Relaxed structures: amorphous Si0.9Dy0.1O1.95 on 4H-SiC

The learned potential PET-MAD made the insulator by melting and quenching. DFT then relaxed each cell, the stacks only partly.

A periodic stack with two interfaces, and hydrogen caps where the channel is cut (C120Dy4H24O82Si152), relaxed in r2SCAN:
382
Lattice="9.2284 5.328 0 -9.2284 5.328 0 0 0 46.8693" pbc="T T T"
Si -1.519 2.645 0.032
Si 1.506 2.638 0.003
Si -4.601 2.663 0.009
Si -6.18 5.329 -0.002
Si 9.2 5.315 0.112
Si -1.572 8.015 0.147
Si 1.511 8.004 0.057
C 1.52 4.47 0.474
C 3.065 1.789 0.597
C -4.639 4.442 0.622
C -1.538 4.449 0.559
C -7.705 4.452 0.639
C 4.602 4.472 0.578
C -3.125 7.076 0.565
C 3.074 7.128 0.617
C 6.162 7.086 0.603
C -0.005 1.764 0.694
C 7.694 4.448 0.741
C -0.02 7.13 0.704
Si -0.001 1.771 2.55
Si 3.077 1.779 2.5
Si -4.618 4.442 2.507
Si -1.537 4.445 2.486
Si 1.536 4.448 2.459
Si 4.61 4.449 2.485
Si -3.092 7.09 2.492
Si -0.001 7.104 2.546
Si 3.079 7.105 2.506
Si 6.154 7.095 2.502
Si 1.535 9.769 2.53
Si 7.693 4.445 2.57
C -1.538 0.888 3.142
C 1.538 0.888 3.142
C -6.152 3.552 3.142
C -3.076 3.552 3.142
C 0 3.552 3.142
C 3.076 3.552 3.142
C 6.152 3.552 3.142
C -4.614 6.216 3.142
C -1.538 6.216 3.142
C 1.538 6.216 3.142
C 4.614 6.216 3.142
C 0 8.88 3.142
Si -1.538 0.888 5.036
Si 1.538 0.888 5.036
Si -6.152 3.552 5.036
Si -3.076 3.552 5.036
Si 0 3.552 5.036
Si 3.076 3.552 5.036
Si 6.152 3.552 5.036
Si -4.614 6.216 5.036
Si -1.538 6.216 5.036
Si 1.538 6.216 5.036
Si 4.614 6.216 5.036
Si 0 8.88 5.036
C -3.076 1.776 5.666
C 0 1.776 5.666
C 3.076 1.776 5.666
C -7.69 4.44 5.666
C -4.614 4.44 5.666
C -1.538 4.44 5.666
C 1.538 4.44 5.666
C 4.614 4.44 5.666
C 7.69 4.44 5.666
C -3.076 7.104 5.666
C 0 7.104 5.666
C 3.076 7.104 5.666
Si -3.076 1.776 7.554
Si 0 1.776 7.554
Si 3.076 1.776 7.554
Si -7.69 4.44 7.554
Si -4.614 4.44 7.554
Si -1.538 4.44 7.554
Si 1.538 4.44 7.554
Si 4.614 4.44 7.554
Si 7.69 4.44 7.554
Si -3.076 7.104 7.554
Si 0 7.104 7.554
Si 3.076 7.104 7.554
C 0 0 8.178
C -4.614 2.664 8.178
C -1.538 2.664 8.178
C 1.538 2.664 8.178
C 4.614 2.664 8.178
C -6.152 5.328 8.178
C -3.076 5.328 8.178
C 0 5.328 8.178
C 3.076 5.328 8.178
C 6.152 5.328 8.178
C -1.538 7.992 8.178
C 1.538 7.992 8.178
Si 0 0 10.071
Si -4.614 2.664 10.071
Si -1.538 2.664 10.071
Si 1.538 2.664 10.071
Si 4.614 2.664 10.071
Si -6.152 5.328 10.071
Si -3.076 5.328 10.071
Si 0 5.328 10.071
Si 3.076 5.328 10.071
Si 6.152 5.328 10.071
Si -1.538 7.992 10.071
Si 1.538 7.992 10.071
C -3.076 1.776 10.702
C 0 1.776 10.702
C 3.076 1.776 10.702
C -7.69 4.44 10.702
C -4.614 4.44 10.702
C -1.538 4.44 10.702
C 1.538 4.44 10.702
C 4.614 4.44 10.702
C 7.69 4.44 10.702
C -3.076 7.104 10.702
C 0 7.104 10.702
C 3.076 7.104 10.702
H -3.076 1.776 11.772
H 0 1.776 11.772
H 3.076 1.776 11.772
H -7.69 4.44 11.772
H -4.614 4.44 11.772
H -1.538 4.44 11.772
H 1.538 4.44 11.772
H 4.614 4.44 11.772
H 7.69 4.44 11.772
H -3.076 7.104 11.772
H 0 7.104 11.772
H 3.076 7.104 11.772
H -3.076 1.776 15.632
H 0 1.776 15.632
H 3.076 1.776 15.632
H -7.69 4.44 15.632
H -4.614 4.44 15.632
H -1.538 4.44 15.632
H 1.538 4.44 15.632
H 4.614 4.44 15.632
H 7.69 4.44 15.632
H -3.076 7.104 15.632
H 0 7.104 15.632
H 3.076 7.104 15.632
C -3.076 1.776 16.702
C 0 1.776 16.702
C 3.076 1.776 16.702
C -7.69 4.44 16.702
C -4.614 4.44 16.702
C -1.538 4.44 16.702
C 1.538 4.44 16.702
C 4.614 4.44 16.702
C 7.69 4.44 16.702
C -3.076 7.104 16.702
C 0 7.104 16.702
C 3.076 7.104 16.702
Si 0 0 17.333
Si -4.614 2.664 17.333
Si -1.538 2.664 17.333
Si 1.538 2.664 17.333
Si 4.614 2.664 17.333
Si -6.152 5.328 17.333
Si -3.076 5.328 17.333
Si 0 5.328 17.333
Si 3.076 5.328 17.333
Si 6.152 5.328 17.333
Si -1.538 7.992 17.333
Si 1.538 7.992 17.333
C 0 0 19.227
C -4.614 2.664 19.227
C -1.538 2.664 19.227
C 1.538 2.664 19.227
C 4.614 2.664 19.227
C -6.152 5.328 19.227
C -3.076 5.328 19.227
C 0 5.328 19.227
C 3.076 5.328 19.227
C 6.152 5.328 19.227
C -1.538 7.992 19.227
C 1.538 7.992 19.227
Si -3.076 1.776 19.85
Si 0 1.776 19.85
Si 3.076 1.776 19.85
Si -7.69 4.44 19.85
Si -4.614 4.44 19.85
Si -1.538 4.44 19.85
Si 1.538 4.44 19.85
Si 4.614 4.44 19.85
Si 7.69 4.44 19.85
Si -3.076 7.104 19.85
Si 0 7.104 19.85
Si 3.076 7.104 19.85
C -3.076 1.776 21.738
C 0 1.776 21.738
C 3.076 1.776 21.738
C -7.69 4.44 21.738
C -4.614 4.44 21.738
C -1.538 4.44 21.738
C 1.538 4.44 21.738
C 4.614 4.44 21.738
C 7.69 4.44 21.738
C -3.076 7.104 21.738
C 0 7.104 21.738
C 3.076 7.104 21.738
Si -1.538 0.888 22.369
Si 1.538 0.888 22.369
Si -6.152 3.552 22.369
Si -3.076 3.552 22.369
Si 0 3.552 22.369
Si 3.076 3.552 22.369
Si 6.152 3.552 22.369
Si -4.614 6.216 22.369
Si -1.538 6.216 22.369
Si 1.538 6.216 22.369
Si 4.614 6.216 22.369
Si 0 8.88 22.369
C -1.538 0.888 24.262
C 1.538 0.888 24.262
C -6.152 3.552 24.262
C -3.076 3.552 24.262
C 0 3.552 24.262
C 3.076 3.552 24.262
C 6.152 3.552 24.262
C -4.614 6.216 24.262
C -1.538 6.216 24.262
C 1.538 6.216 24.262
C 4.614 6.216 24.262
C 0 8.88 24.262
Si -4.616 4.436 24.849
Si 0.001 1.772 24.89
Si 3.073 1.781 24.865
Si -1.549 4.436 24.879
Si 1.544 4.44 24.901
Si 4.619 4.44 24.916
Si -3.065 7.12 24.891
Si -0.002 7.102 24.933
Si 3.084 7.105 24.902
Si 6.149 7.092 24.878
Si -1.535 9.749 24.926
Si 1.54 9.763 24.876
C 3.072 1.787 26.723
C -4.621 4.438 26.697
C 6.145 7.067 26.746
C 1.554 9.75 26.744
C 0.006 1.77 26.785
C -1.582 4.423 26.779
C 1.552 4.439 26.804
C 4.627 4.443 26.837
C -3.052 7.141 26.776
C 3.107 7.11 26.814
C -1.509 9.717 26.828
C 0.012 7.073 26.894
Si -1.561 2.614 27.322
Si -6.157 5.332 27.295
Si -3.13 5.367 27.307
Si -4.57 2.693 27.363
Si 1.551 2.652 27.392
Si 4.605 2.665 27.379
Si -0.022 5.253 27.406
Si 3.097 5.338 27.446
Si 1.578 8.004 27.423
Si 0.039 10.625 27.416
Si 6.204 5.298 27.482
Si -1.523 7.957 27.573
O -6.001 5.46 28.917
O -3.398 5.551 28.923
O -1.722 2.489 28.992
O 1.592 2.641 29.023
O -4.355 2.895 29.016
O -0.162 4.925 29
O -9.065 5.273 29.005
O -4.688 7.788 29.025
O 1.712 8.095 29.035
O 6.382 5.316 29.076
O 3.124 5.397 29.074
O -1.53 7.781 29.285
Si -4.727 6.247 29.559
Si -3.023 2.962 29.919
Si -0.809 4.586 30.448
Dy 7.967 5.84 30.425
Si 1.451 2.814 30.611
O -2.386 4.259 30.649
Si 1.742 8.223 30.636
Si 3.046 5.417 30.686
Si -1.065 7.497 30.854
O -0.094 3.208 31.001
O -3.107 1.915 31.114
O -4.941 6.128 31.145
O 0.203 8.479 31.134
O -6.661 4.129 31.24
O 2.278 4.07 31.158
O -0.544 5.989 31.173
O 2.341 6.805 31.167
O 1.704 1.382 31.329
O 4.446 5.265 31.438
Si -6.367 5.624 31.799
O -2.089 7.733 32.106
Si 5.646 6.043 32.155
O 6.995 5.233 32.279
O -6.294 5.599 33.379
O 5.034 6.815 33.433
Si -1.941 7.442 33.714
O -3.089 3.896 33.791
O -1.201 5.925 34.022
O -3.439 6.662 34.2
Si -3.798 2.586 34.519
Si -2.572 5.25 34.513
O -1.347 8.552 34.66
O -5.16 3.194 35.194
Dy -5.412 5.601 35.226
O -2.88 1.927 35.625
O -3.092 4.953 36.058
Dy 0.002 9.576 36.13
O 1.703 8.266 36.236
O -7.236 5.826 36.324
Si 3.217 8.222 36.629
O -0.862 0.738 36.8
Si -2.095 1.672 37.041
O -1.157 5.924 37.273
O 3.688 6.856 37.335
O -5.524 4.307 37.381
O -1.723 3.21 37.524
Si -2.244 4.72 37.472
O 4.345 4.271 37.845
Si -6.568 5.592 37.81
O -5.528 6.902 37.93
O -3.017 7.723 38.019
O -0.478 8.461 38.032
O 6.088 6.32 38.089
Si -1.471 7.228 38.212
Si 4.553 5.846 38.295
Si 4.676 2.792 38.468
O -7.563 5.008 38.874
O -3.03 5.096 38.851
O -1.129 6.607 39.724
O 4.124 5.989 39.837
Dy 0.681 8.842 39.969
O 4.634 2.944 40.07
Si -2.304 5.554 40.27
O 2.309 7.734 40.621
O -2.273 9.246 40.811
O 1.797 1.883 40.891
O -4.318 2.9 40.953
O -1.962 4.15 40.98
Si 3.721 7.099 40.983
O 9.109 5.274 41.114
O -2.252 1.405 41.156
Si -3.473 8.165 41.22
O -3.086 6.571 41.254
Si -2.824 2.874 41.563
Si 7.536 5.276 41.553
Si 1.022 1.007 41.862
O 3.796 6.376 42.467
O 5.32 3.277 42.702
O -7.485 5.134 42.791
O 0.045 1.744 43.018
O 7.409 5.064 43.119
O -2.8 3.081 43.171
O -5.658 6.823 43.215
O 2.892 4.037 43.281
O -4.997 4.314 43.279
O 1.365 6.329 43.265
Si 2.809 5.635 43.533
O -0.42 8.345 43.496
Si 4.026 2.949 43.632
Si -6.144 5.369 43.642
Si -3.806 3.773 44.222
Si 0.409 7.162 44.287
Si -1.451 9.515 44.426
Si -0.053 1.713 44.593
O 3.162 5.677 45.144
O 4.459 2.86 45.193
O -3.184 4.988 45.155
O 9.035 5.392 45.219
O -0.18 5.867 45.195
O 1.301 2.338 45.256
O -1.305 2.493 45.269
O -4.448 2.698 45.254
O 6.489 5.035 45.272
O -6.315 5.289 45.254
O 1.387 7.994 45.31
O -1.613 8.196 45.419
Si 4.577 2.708 46.811
Si -3.109 5.274 46.792
Si 6.197 5.284 46.842
Si -0.048 5.435 46.785
Si 3.089 5.397 46.758

A periodic stack with two interfaces, and hydrogen caps where the channel is cut (C120Dy4H24O82Si152), relaxed in r2SCAN:
382
Lattice="9.2284 5.328 0 -9.2284 5.328 0 0 0 47.2233" pbc="T T T"
Si -1.562 2.623 0.034
Si 1.494 2.679 0.009
Si -6.191 5.331 0.034
Si -3.053 5.324 0.017
Si 3.074 5.334 0.027
Si 4.605 7.977 0.049
Si 1.575 7.952 0.065
C -0.012 1.724 0.584
C 3.034 1.774 0.643
C -4.616 4.446 0.596
C -1.533 4.416 0.608
C 1.526 4.448 0.607
C 4.597 4.389 0.572
C -3.079 7.105 0.583
C 0.005 7.091 0.617
C 6.132 7.073 0.634
C 1.534 9.739 0.629
C -1.552 9.754 0.625
C 3.094 7.086 0.717
Si -0.001 1.76 2.497
Si 3.068 1.78 2.518
Si -4.613 4.44 2.508
Si -1.533 4.437 2.502
Si 1.535 4.445 2.5
Si 4.61 4.425 2.493
Si 7.689 4.439 2.508
Si -3.076 7.109 2.496
Si 0.002 7.098 2.504
Si 6.147 7.095 2.518
Si 1.535 9.764 2.517
Si 3.079 7.099 2.553
C -1.538 0.888 3.142
C 1.538 0.888 3.142
C -6.152 3.552 3.142
C -3.076 3.552 3.142
C 0 3.552 3.142
C 3.076 3.552 3.142
C 6.152 3.552 3.142
C -4.614 6.216 3.142
C -1.538 6.216 3.142
C 1.538 6.216 3.142
C 4.614 6.216 3.142
C 0 8.88 3.142
Si -1.538 0.888 5.036
Si 1.538 0.888 5.036
Si -6.152 3.552 5.036
Si -3.076 3.552 5.036
Si 0 3.552 5.036
Si 3.076 3.552 5.036
Si 6.152 3.552 5.036
Si -4.614 6.216 5.036
Si -1.538 6.216 5.036
Si 1.538 6.216 5.036
Si 4.614 6.216 5.036
Si 0 8.88 5.036
C -3.076 1.776 5.666
C 0 1.776 5.666
C 3.076 1.776 5.666
C -7.69 4.44 5.666
C -4.614 4.44 5.666
C -1.538 4.44 5.666
C 1.538 4.44 5.666
C 4.614 4.44 5.666
C 7.69 4.44 5.666
C -3.076 7.104 5.666
C 0 7.104 5.666
C 3.076 7.104 5.666
Si -3.076 1.776 7.554
Si 0 1.776 7.554
Si 3.076 1.776 7.554
Si -7.69 4.44 7.554
Si -4.614 4.44 7.554
Si -1.538 4.44 7.554
Si 1.538 4.44 7.554
Si 4.614 4.44 7.554
Si 7.69 4.44 7.554
Si -3.076 7.104 7.554
Si 0 7.104 7.554
Si 3.076 7.104 7.554
C 0 0 8.178
C -4.614 2.664 8.178
C -1.538 2.664 8.178
C 1.538 2.664 8.178
C 4.614 2.664 8.178
C -6.152 5.328 8.178
C -3.076 5.328 8.178
C 0 5.328 8.178
C 3.076 5.328 8.178
C 6.152 5.328 8.178
C -1.538 7.992 8.178
C 1.538 7.992 8.178
Si 0 0 10.071
Si -4.614 2.664 10.071
Si -1.538 2.664 10.071
Si 1.538 2.664 10.071
Si 4.614 2.664 10.071
Si -6.152 5.328 10.071
Si -3.076 5.328 10.071
Si 0 5.328 10.071
Si 3.076 5.328 10.071
Si 6.152 5.328 10.071
Si -1.538 7.992 10.071
Si 1.538 7.992 10.071
C -3.076 1.776 10.702
C 0 1.776 10.702
C 3.076 1.776 10.702
C -7.69 4.44 10.702
C -4.614 4.44 10.702
C -1.538 4.44 10.702
C 1.538 4.44 10.702
C 4.614 4.44 10.702
C 7.69 4.44 10.702
C -3.076 7.104 10.702
C 0 7.104 10.702
C 3.076 7.104 10.702
H -3.076 1.776 11.772
H 0 1.776 11.772
H 3.076 1.776 11.772
H -7.69 4.44 11.772
H -4.614 4.44 11.772
H -1.538 4.44 11.772
H 1.538 4.44 11.772
H 4.614 4.44 11.772
H 7.69 4.44 11.772
H -3.076 7.104 11.772
H 0 7.104 11.772
H 3.076 7.104 11.772
H -3.076 1.776 15.632
H 0 1.776 15.632
H 3.076 1.776 15.632
H -7.69 4.44 15.632
H -4.614 4.44 15.632
H -1.538 4.44 15.632
H 1.538 4.44 15.632
H 4.614 4.44 15.632
H 7.69 4.44 15.632
H -3.076 7.104 15.632
H 0 7.104 15.632
H 3.076 7.104 15.632
C -3.076 1.776 16.702
C 0 1.776 16.702
C 3.076 1.776 16.702
C -7.69 4.44 16.702
C -4.614 4.44 16.702
C -1.538 4.44 16.702
C 1.538 4.44 16.702
C 4.614 4.44 16.702
C 7.69 4.44 16.702
C -3.076 7.104 16.702
C 0 7.104 16.702
C 3.076 7.104 16.702
Si 0 0 17.333
Si -4.614 2.664 17.333
Si -1.538 2.664 17.333
Si 1.538 2.664 17.333
Si 4.614 2.664 17.333
Si -6.152 5.328 17.333
Si -3.076 5.328 17.333
Si 0 5.328 17.333
Si 3.076 5.328 17.333
Si 6.152 5.328 17.333
Si -1.538 7.992 17.333
Si 1.538 7.992 17.333
C 0 0 19.227
C -4.614 2.664 19.227
C -1.538 2.664 19.227
C 1.538 2.664 19.227
C 4.614 2.664 19.227
C -6.152 5.328 19.227
C -3.076 5.328 19.227
C 0 5.328 19.227
C 3.076 5.328 19.227
C 6.152 5.328 19.227
C -1.538 7.992 19.227
C 1.538 7.992 19.227
Si -3.076 1.776 19.85
Si 0 1.776 19.85
Si 3.076 1.776 19.85
Si -7.69 4.44 19.85
Si -4.614 4.44 19.85
Si -1.538 4.44 19.85
Si 1.538 4.44 19.85
Si 4.614 4.44 19.85
Si 7.69 4.44 19.85
Si -3.076 7.104 19.85
Si 0 7.104 19.85
Si 3.076 7.104 19.85
C -3.076 1.776 21.738
C 0 1.776 21.738
C 3.076 1.776 21.738
C -7.69 4.44 21.738
C -4.614 4.44 21.738
C -1.538 4.44 21.738
C 1.538 4.44 21.738
C 4.614 4.44 21.738
C 7.69 4.44 21.738
C -3.076 7.104 21.738
C 0 7.104 21.738
C 3.076 7.104 21.738
Si -1.538 0.888 22.368
Si 1.538 0.888 22.368
Si -6.152 3.552 22.368
Si -3.076 3.552 22.368
Si 0 3.552 22.368
Si 3.076 3.552 22.368
Si 6.152 3.552 22.368
Si -4.614 6.216 22.368
Si -1.538 6.216 22.368
Si 1.538 6.216 22.368
Si 4.614 6.216 22.368
Si 0 8.88 22.368
C -1.538 0.888 24.262
C 1.538 0.888 24.262
C -6.152 3.552 24.262
C -3.076 3.552 24.262
C 0 3.552 24.262
C 3.076 3.552 24.262
C 6.152 3.552 24.262
C -4.614 6.216 24.262
C -1.538 6.216 24.262
C 1.538 6.216 24.262
C 4.614 6.216 24.262
C 0 8.88 24.262
Si -1.537 4.444 24.843
Si -3.079 7.106 24.832
Si -0.009 1.784 24.883
Si -4.613 4.442 24.86
Si 1.549 4.441 24.906
Si 7.695 4.457 24.897
Si -6.14 7.109 24.875
Si -0.009 7.111 24.869
Si 6.152 7.099 24.913
Si 1.535 9.752 24.885
Si 4.621 4.45 24.976
Si 3.071 7.101 24.967
C -4.6 4.464 26.735
C -1.542 4.471 26.696
C -6.121 7.121 26.734
C -3.079 7.134 26.664
C -0.048 7.125 26.725
C -3.076 1.796 26.817
C -0.018 1.818 26.769
C 1.551 4.451 26.815
C 7.723 4.504 26.796
C 1.543 9.736 26.758
C 4.65 4.469 27.014
C 3.055 7.11 27.017
Si -3.061 5.401 27.236
Si 1.559 2.658 27.343
Si -6.141 5.327 27.303
Si -0.022 5.351 27.312
Si -1.596 8.05 27.308
Si 0.057 0.036 27.368
Si -1.546 2.737 27.378
Si -4.585 2.726 27.454
Si -4.566 7.949 27.465
Si 1.415 7.981 27.512
Si 6.262 5.401 27.588
Si 3.041 5.286 27.655
O -6.248 5.359 28.931
O -0.09 5.42 28.926
O -1.952 8.178 28.885
O 1.652 2.399 28.952
O -1.704 3.058 29.007
O -2.989 5.442 28.957
O -8.867 5.496 28.975
O -4.325 7.634 29.043
O -4.288 3.06 29.053
O 0.934 7.838 29.107
O 6.657 5.661 29.213
O 2.834 5.086 29.306
Si -7.502 6.201 29.537
Si -2.984 3.879 29.598
Si -2.889 7.234 29.925
Si 0.073 6.674 29.963
O -1.386 6.824 30.663
Si 7.125 5.742 30.789
Si 2.218 4.975 30.851
O 1.111 6.136 31.071
O -7.208 6.288 31.089
O -3.048 4.199 31.158
O 8.629 5.299 31.273
O -3.722 7.286 31.331
O 1.566 3.564 31.368
O -2.272 1.854 31.593
O 6.14 4.737 31.586
O 3.357 5.314 31.944
O 4.449 7.709 31.95
Si 1.862 2.17 32.159
Si -3.301 2.973 32.193
Si -0.046 0.05 32.822
Si -4.33 7.416 32.812
O 3.29 2.362 32.895
Si 3.848 6.524 32.88
O 0.627 1.555 33.069
O 1.176 9.638 33.113
Si 6.203 4.741 33.22
O -4.115 6.009 33.542
O -3.548 8.593 33.645
O -3.27 3.553 33.717
O 7.766 5.083 33.669
O 5.113 5.875 33.74
O 2.647 7.266 33.687
Si 2.085 8.738 34.163
Si -4.174 4.717 34.473
O -5.75 4.218 34.63
O 0.94 8.42 35.262
O -3.405 5.185 35.857
O -1.142 6.801 36.251
Si 0.284 7.621 36.52
O -2.227 2.255 36.806
O 1.483 6.512 36.821
O 4.176 7.106 36.764
Si -2.385 5.959 36.895
Si 5.623 7.015 37.453
Si 2.842 6.609 37.654
O 0.108 8.72 37.675
O -1.734 4.744 37.8
O -3.29 6.886 37.902
Si -1.907 3.205 38.13
O 5.845 5.601 38.185
O 3.293 5.163 38.265
O 1.708 1.618 38.551
O -3.463 2.85 38.727
O 2.743 7.702 38.857
O -0.762 2.587 39.08
Si 4.653 5.062 39.174
O -0.029 6.481 39.192
Si -3.839 7.3 39.378
O 5.035 3.547 39.54
Si 0.804 2.576 39.558
Dy 0.768 8.402 39.593
O 1.163 4.128 39.837
O -5.211 6.539 39.765
Si -6.783 6.185 39.87
O -6.816 4.602 40.18
Si 0.422 5.503 40.342
Dy -4.98 3.093 40.431
O 4.456 6.044 40.458
O -2.706 6.934 40.482
O 1.389 1.714 40.856
O -3.517 4.497 41.096
O -0.887 5.065 41.245
Si -2.424 5.618 41.399
O 1.371 6.343 41.355
Dy 3.254 5.218 42.279
O -2.253 6.188 42.988
O 1.529 4.298 43.303
O 4.94 4.544 43.267
O 3.103 7.024 43.413
O -0.23 2.411 43.514
Dy 0.145 6.147 43.54
O 6.505 6.695 43.458
O 0.328 8.245 43.546
O 2.499 1.863 43.586
O -2.54 3.837 43.6
O 7.54 4.384 43.56
O -4.652 5.676 43.656
Si 1.266 2.863 44.002
Si 6.203 5.172 43.972
Si -3.146 5.253 44.045
Si -1.76 2.499 44.061
Si -0.583 9.086 44.549
Si -5.644 6.554 44.613
Si 3.149 7.132 45.005
O -0.051 5.381 45.521
O -4.845 7.673 45.524
O -0.007 10.29 45.536
O 1.383 2.791 45.614
O 6.111 5.238 45.594
O -2.979 5.431 45.61
O -6.281 5.462 45.627
O 3.118 5.598 45.621
O 4.455 7.909 45.62
O -1.377 8.052 45.574
O -1.656 2.525 45.65
O 1.822 7.855 45.658
Si -0.009 5.327 47.132
Si 6.134 5.291 47.211
Si -4.664 7.926 47.168
Si -1.516 7.987 47.211
Si -0.007 10.575 47.173
